Relaxed structures: P42/mnm MgF2(100) on Fd-3m Ge(100)

6 cells of MgF2(100) on 5 of Ge(100), with [001] along [01-3]; the film is strained by −1.5% and −2.5% in the plane and +2.3% along its normal. The learned potential PET-MAD placed the film on the substrate, for up to three pairs of terminations. DFT then relaxed up to 6 Å on each side of the interface, with the rest of the substrate held and the rest of the film rigid, and the same atoms of each slab alone.

The strained slab of P42/mnm MgF2(100) alone (96 F and 48 Mg atoms), relaxed in r2SCAN+rVV10:
144
Lattice="4.0008 8.0016 0 -8.0016 4.0008 0 0 0 32" pbc="T T F"
F -0.781 1.271 6.784
F -4.78 3.27 6.785
F 0.553 3.938 6.784
F -3.447 5.938 6.784
F 1.886 6.605 6.784
F -2.114 8.605 6.784
Mg -0.703 2.899 7.737
Mg -4.704 4.899 7.737
Mg 0.63 5.566 7.737
Mg -3.37 7.566 7.737
Mg 1.964 8.234 7.737
Mg -2.037 10.233 7.737
F -2.342 2.051 8.56
F -6.343 4.051 8.559
F -1.009 4.719 8.559
F -5.009 6.719 8.56
F 0.325 7.386 8.56
F -3.676 9.386 8.559
F 0.371 2.361 9.266
F -3.63 4.362 9.267
F 1.705 5.028 9.266
F -2.296 7.029 9.267
F 3.038 7.696 9.266
F -0.963 9.696 9.267
Mg -3.421 2.59 10.111
Mg -7.421 4.59 10.11
Mg -2.087 5.257 10.111
Mg -6.088 7.258 10.11
Mg -0.753 7.925 10.111
Mg -4.754 9.925 10.11
F -1.902 3.498 10.989
F -5.903 5.498 10.988
F -0.569 6.165 10.989
F -4.569 8.165 10.989
F 0.765 8.832 10.989
F -3.236 10.833 10.988
F -0.571 1.164 11.598
F -4.572 3.165 11.598
F 0.763 3.831 11.598
F -3.238 5.832 11.598
F 2.097 6.499 11.598
F -1.904 8.499 11.598
Mg -0.747 2.919 12.48
Mg -4.747 4.92 12.48
Mg 0.587 5.586 12.48
Mg -3.414 7.587 12.48
Mg 1.921 8.254 12.48
Mg -2.08 10.254 12.48
F -2.229 1.995 13.382
F -6.23 3.995 13.382
F -0.895 4.662 13.382
F -4.896 6.663 13.382
F 0.439 7.329 13.382
F -3.562 9.33 13.382
F 0.437 2.326 13.925
F -3.564 4.326 13.925
F 1.771 4.993 13.925
F -2.23 6.993 13.925
F 3.104 7.66 13.925
F -0.896 9.661 13.925
Mg -3.415 2.584 14.827
Mg -7.416 4.584 14.827
Mg -2.081 5.251 14.827
Mg -6.082 7.251 14.827
Mg -0.748 7.918 14.827
Mg -4.749 9.918 14.827
F -1.935 3.509 15.731
F -5.936 5.509 15.731
F -0.601 6.176 15.731
F -4.602 8.177 15.731
F 0.732 8.843 15.731
F -3.268 10.844 15.731
F -0.597 1.176 16.272
F -4.598 3.176 16.272
F 0.737 3.843 16.272
F -3.264 5.843 16.272
F 2.071 6.51 16.272
F -1.93 8.51 16.272
Mg -0.747 2.919 17.174
Mg -4.747 4.92 17.174
Mg 0.587 5.586 17.174
Mg -3.414 7.587 17.174
Mg 1.921 8.254 17.174
Mg -2.08 10.254 17.174
F -2.229 1.995 18.076
F -6.23 3.995 18.076
F -0.895 4.662 18.076
F -4.896 6.663 18.076
F 0.439 7.329 18.076
F -3.562 9.33 18.076
F 0.437 2.326 18.618
F -3.564 4.326 18.618
F 1.771 4.993 18.618
F -2.23 6.993 18.618
F 3.104 7.66 18.618
F -0.896 9.661 18.618
Mg -3.415 2.584 19.52
Mg -7.416 4.584 19.52
Mg -2.081 5.251 19.52
Mg -6.082 7.251 19.52
Mg -0.748 7.918 19.52
Mg -4.749 9.918 19.52
F -1.905 3.496 20.403
F -5.906 5.497 20.403
F -0.572 6.163 20.403
F -4.573 8.164 20.403
F 0.762 8.831 20.403
F -3.239 10.831 20.403
F -0.567 1.161 21.01
F -4.568 3.161 21.01
F 0.767 3.828 21.01
F -3.234 5.828 21.01
F 2.1 6.495 21.01
F -1.901 8.495 21.01
Mg -0.752 2.92 21.881
Mg -4.753 4.921 21.881
Mg 0.582 5.588 21.881
Mg -3.419 7.588 21.881
Mg 1.915 8.255 21.881
Mg -2.085 10.255 21.881
F -2.295 2.025 22.734
F -6.295 4.026 22.734
F -0.961 4.693 22.734
F -4.962 6.693 22.734
F 0.373 7.36 22.734
F -3.628 9.36 22.734
F 0.326 2.381 23.438
F -3.675 4.382 23.438
F 1.66 5.049 23.438
F -2.341 7.049 23.438
F 2.993 7.716 23.438
F -1.008 9.716 23.438
Mg -3.371 2.563 24.261
Mg -7.372 4.564 24.261
Mg -2.037 5.231 24.261
Mg -6.038 7.231 24.261
Mg -0.704 7.898 24.261
Mg -4.705 9.898 24.261
F -2.131 3.611 25.238
F -6.132 5.611 25.238
F -0.798 6.278 25.238
F -4.799 8.278 25.238
F 0.536 8.945 25.238
F -3.465 10.945 25.238
